Relaxed crystal structures

BiVO4 (I41/amd), relaxed in r2SCAN+U:
{"group": "I4_1/amd", "origin": 2, "cell": {"a": 7.303, "c": 6.445}, "sites": [["Bi", "4a", 0, 0.75, 0.125], ["V", "4b", 0, 0.25, 0.375], ["O", "16h", 0, 0.4311, 0.2058]]}
